Relaxed structures: FrNa2P

In FrNa2P, one P atom in 8 was replaced by C, As or Sb. All runs used one cell of 32 atoms, in which the atoms and the lattice relaxed.

FrNa2P (Pmmn), relaxed in HISS:
{"group": "Pmmn", "origin": 2, "cell": {"a": 4.972, "b": 7.025, "c": 7.426}, "sites": [["Fr", "2a", 0.25, 0.25, 0.9282], ["Na", "4e", 0.25, 0.0392, 0.3989], ["P", "2b", 0.25, 0.75, 0.6809]]}

C substituting for P in FrNa2P (Pmmn), 1 in 8, spin-polarized, relaxed in r2SCAN:
{"group": "Fmm2", "cell": {"a": 14.051, "b": 19.787, "c": 14.916}, "sites": [["C", "4a", 0, 0, 0.5664], ["Fr", "8b", 0.25, 0.25, 0.2138], ["Fr", "8c", 0, 0.1215, 0.7836], ["Fr", "8c", 0, 0.1269, 0.2867], ["Fr", "8d", 0.2445, 0, 0.2146], ["Na", "8d", 0.1419, 0, 0.452], ["Na", "8d", 0.1458, 0, 0.9514], ["Na", "16e", 0.1025, 0.1197, 0.5508], ["Na", "16e", 0.1053, 0.1259, 0.0509], ["Na", "16e", 0.1445, 0.248, 0.4514], ["P", "4a", 0, 0, 0.0913], ["P", "8c", 0, 0.248, 0.5913], ["P", "16e", 0.2493, 0.1247, 0.9108]]}

C substituting for P in FrNa2P (Pmmn), 1 in 8, spin-polarized, relaxed in PBEsol:
{"group": "Fmm2", "cell": {"a": 13.607, "b": 19.701, "c": 14.937}, "sites": [["C", "4a", 0, 0, 0.5656], ["Fr", "8b", 0.25, 0.25, 0.2171], ["Fr", "8c", 0, 0.1248, 0.7867], ["Fr", "8c", 0, 0.1282, 0.2842], ["Fr", "8d", 0.2483, 0, 0.716], ["Na", "8d", 0.1313, 0, 0.4382], ["Na", "8d", 0.1449, 0, 0.9527], ["Na", "16e", 0.1044, 0.1182, 0.5516], ["Na", "16e", 0.1087, 0.1262, 0.0537], ["Na", "16e", 0.1411, 0.2474, 0.4512], ["P", "4a", 0, 0, 0.0987], ["P", "8c", 0, 0.2475, 0.5965], ["P", "16e", 0.2492, 0.1244, 0.9067]]}

C substituting for P in FrNa2P (Pmmn), 1 in 8, spin-polarized, relaxed in HISS:
{"group": "Fmm2", "cell": {"a": 14.008, "b": 19.781, "c": 14.821}, "sites": [["C", "4a", 0, 0, 0.5678], ["Fr", "8b", 0.25, 0.25, 0.214], ["Fr", "8c", 0, 0.1213, 0.7833], ["Fr", "8c", 0, 0.1269, 0.2867], ["Fr", "8d", 0.2442, 0, 0.2148], ["Na", "8d", 0.1418, 0, 0.4522], ["Na", "8d", 0.1459, 0, 0.9511], ["Na", "16e", 0.103, 0.12, 0.5512], ["Na", "16e", 0.1055, 0.1259, 0.0511], ["Na", "16e", 0.1444, 0.2482, 0.4511], ["P", "4a", 0, 0, 0.0926], ["P", "8c", 0, 0.2481, 0.5926], ["P", "16e", 0.2493, 0.1246, 0.9092]]}

As substituting for P in FrNa2P (Pmmn), 1 in 8, relaxed in r2SCAN:
{"group": "Fmm2", "cell": {"a": 14.145, "b": 19.967, "c": 14.978}, "sites": [["As", "4a", 0, 0, 0.5931], ["Fr", "8b", 0.25, 0.25, 0.2138], ["Fr", "8c", 0, 0.1246, 0.286], ["Fr", "8c", 0, 0.1273, 0.7873], ["Fr", "8d", 0.2487, 0, 0.2146], ["Na", "8d", 0.1438, 0, 0.9485], ["Na", "8d", 0.1469, 0, 0.4503], ["Na", "16e", 0.1052, 0.1246, 0.05], ["Na", "16e", 0.106, 0.1268, 0.5499], ["Na", "16e", 0.145, 0.2494, 0.9494], ["P", "4a", 0, 0, 0.0881], ["P", "8c", 0, 0.2491, 0.0882], ["P", "16e", 0.2499, 0.1252, 0.4109]]}

As substituting for P in FrNa2P (Pmmn), 1 in 8, relaxed in PBEsol:
{"group": "Fmm2", "cell": {"a": 13.79, "b": 19.869, "c": 14.91}, "sites": [["As", "4a", 0, 0, 0.5974], ["Fr", "8b", 0.25, 0.25, 0.2156], ["Fr", "8c", 0, 0.1249, 0.2846], ["Fr", "8c", 0, 0.1266, 0.7856], ["Fr", "8d", 0.2487, 0, 0.216], ["Na", "8d", 0.1409, 0, 0.9475], ["Na", "8d", 0.1437, 0, 0.4473], ["Na", "16e", 0.1082, 0.1248, 0.0521], ["Na", "16e", 0.1094, 0.1268, 0.5516], ["Na", "16e", 0.1419, 0.2495, 0.9476], ["P", "4a", 0, 0, 0.0936], ["P", "8c", 0, 0.2493, 0.0934], ["P", "16e", 0.2499, 0.1252, 0.906]]}

As substituting for P in FrNa2P (Pmmn), 1 in 8, relaxed in HISS:
{"group": "Fmm2", "cell": {"a": 14.089, "b": 19.955, "c": 14.89}, "sites": [["As", "4a", 0, 0, 0.5947], ["Fr", "8b", 0.25, 0.25, 0.214], ["Fr", "8c", 0, 0.1246, 0.2858], ["Fr", "8c", 0, 0.1273, 0.7872], ["Fr", "8d", 0.2486, 0, 0.2148], ["Na", "8d", 0.1434, 0, 0.9483], ["Na", "8d", 0.147, 0, 0.4499], ["Na", "16e", 0.1054, 0.1246, 0.0503], ["Na", "16e", 0.1064, 0.127, 0.5501], ["Na", "16e", 0.1448, 0.2493, 0.9491], ["P", "4a", 0, 0, 0.0895], ["P", "8c", 0, 0.2491, 0.0896], ["P", "16e", 0.25, 0.1252, 0.4096]]}

Sb substituting for P in FrNa2P (Pmmn), 1 in 8, relaxed in r2SCAN:
{"group": "Fmm2", "cell": {"a": 14.25, "b": 20.121, "c": 15.071}, "sites": [["Fr", "8b", 0.25, 0.25, 0.2138], ["Fr", "8c", 0, 0.1237, 0.286], ["Fr", "8c", 0, 0.1347, 0.7907], ["Fr", "8d", 0.2438, 0, 0.2166], ["Na", "8d", 0.1402, 0, 0.944], ["Na", "8d", 0.153, 0, 0.4522], ["Na", "16e", 0.1054, 0.1234, 0.0492], ["Na", "16e", 0.1079, 0.131, 0.5493], ["Na", "16e", 0.1458, 0.248, 0.9491], ["P", "4a", 0, 0, 0.0852], ["P", "8c", 0, 0.247, 0.086], ["P", "16e", 0.2497, 0.1256, 0.4109], ["Sb", "4a", 0, 0, 0.6021]]}

Sb substituting for P in FrNa2P (Pmmn), 1 in 8, relaxed in PBEsol:
{"group": "Fmm2", "cell": {"a": 13.897, "b": 20.014, "c": 14.98}, "sites": [["Fr", "8b", 0.25, 0.25, 0.2155], ["Fr", "8c", 0, 0.1238, 0.2847], ["Fr", "8c", 0, 0.1347, 0.7891], ["Fr", "8d", 0.2434, 0, 0.2182], ["Na", "8d", 0.1371, 0, 0.9426], ["Na", "8d", 0.15, 0, 0.4502], ["Na", "16e", 0.1083, 0.1234, 0.0511], ["Na", "16e", 0.1108, 0.131, 0.5509], ["Na", "16e", 0.1429, 0.2478, 0.9472], ["P", "4a", 0, 0, 0.0903], ["P", "8c", 0, 0.247, 0.0911], ["P", "16e", 0.2496, 0.1256, 0.4059], ["Sb", "4a", 0, 0, 0.6065]]}

Sb substituting for P in FrNa2P (Pmmn), 1 in 8, relaxed in HISS:
{"group": "Fmm2", "cell": {"a": 14.179, "b": 20.108, "c": 14.991}, "sites": [["Fr", "8b", 0.25, 0.25, 0.2142], ["Fr", "8c", 0, 0.1237, 0.2857], ["Fr", "8c", 0, 0.1345, 0.7903], ["Fr", "8d", 0.2438, 0, 0.217], ["Na", "8d", 0.1398, 0, 0.9439], ["Na", "8d", 0.153, 0, 0.4518], ["Na", "16e", 0.1056, 0.1234, 0.0495], ["Na", "16e", 0.1082, 0.1311, 0.5493], ["Na", "16e", 0.1455, 0.2479, 0.9488], ["P", "4a", 0, 0, 0.0869], ["P", "8c", 0, 0.247, 0.0877], ["P", "16e", 0.2497, 0.1257, 0.4094], ["Sb", "4a", 0, 0, 0.6037]]}
